Relaxed crystal structures

Tl2BaF4 (I4/mmm), relaxed in r2SCAN+rVV10:
{"group": "I4/mmm", "cell": {"a": 4.351, "c": 15.102}, "sites": [["Ba", "2a", 0, 0, 0], ["Tl", "4e", 0, 0, 0.3106], ["F", "8g", 0, 0.5, 0.1014]]}

Tl2CaF4 (I4/mmm), relaxed in r2SCAN+rVV10:
{"group": "I4/mmm", "cell": {"a": 3.933, "c": 16.428}, "sites": [["Ca", "2a", 0, 0, 0], ["Tl", "4e", 0, 0, 0.3277], ["F", "8g", 0, 0.5, 0.0809]]}

KTlF2 (P21/c), relaxed in r2SCAN+rVV10:
{"group": "P2_1/c", "cell": {"a": 6.699, "b": 7.572, "c": 6.549, "beta": 109.05}, "sites": [["K", "4e", -0.0063, 0.1254, 0.2438], ["Tl", "4e", 0.494, 0.1253, 0.7459], ["F", "4e", 0.2315, 0.1323, 0.9929], ["F", "4e", 0.2338, 0.6168, 0.9951]]}

CsTlF2 (P21/c), relaxed in r2SCAN+rVV10:
{"group": "P2_1/c", "cell": {"a": 6.966, "b": 8.251, "c": 7.024, "beta": 108.99}, "sites": [["Cs", "4e", -0.0377, 0.1317, 0.2115], ["Tl", "4e", 0.4822, 0.135, 0.7194], ["F", "4e", 0.2599, 0.1621, 0.9863], ["F", "4e", 0.2581, 0.5703, 0.0045]]}

CsTlF2 (P21/m), relaxed in r2SCAN+rVV10:
{"group": "P2_1/m", "cell": {"a": 7.033, "b": 3.966, "c": 7.326, "beta": 111.57}, "sites": [["Cs", "2e", 0.0512, 0.25, 0.2581], ["Tl", "2e", 0.4811, 0.25, 0.7653], ["F", "2e", 0.262, 0.25, 0.9548], ["F", "2e", 0.7465, 0.25, 0.4302]]}

CsTl2F3 (P21/m), relaxed in r2SCAN+rVV10:
{"group": "P2_1/m", "cell": {"a": 9.288, "b": 3.713, "c": 8.458, "beta": 103.82}, "sites": [["Cs", "2e", 0.0113, 0.75, 0.2593], ["Tl", "2e", 0.3689, 0.25, 0.6049], ["Tl", "2e", 0.3492, 0.25, 0.0756], ["F", "2e", 0.2681, 0.25, 0.3216], ["F", "2e", 0.1959, 0.75, 0.6041], ["F", "2e", 0.1736, 0.75, -0.0021]]}

CsTlF2 (P4/nmm), relaxed in r2SCAN+rVV10:
{"group": "P4/nmm", "origin": 2, "cell": {"a": 4.872, "c": 7.462}, "sites": [["Cs", "2c", 0.25, 0.25, 0.9228], ["Tl", "2c", 0.25, 0.25, 0.4212], ["F", "4f", 0.75, 0.25, 0.2617]]}

Tl3AlF6 (I4/m), relaxed in r2SCAN+rVV10:
{"group": "I4/m", "cell": {"a": 6.101, "c": 9.013}, "sites": [["Al", "2a", 0, 0, 0], ["Tl", "2b", 0, 0, 0.5], ["Tl", "4d", 0, 0.5, 0.25], ["F", "4e", 0, 0, 0.2021], ["F", "8h", 0.2659, 0.1315, 0]]}
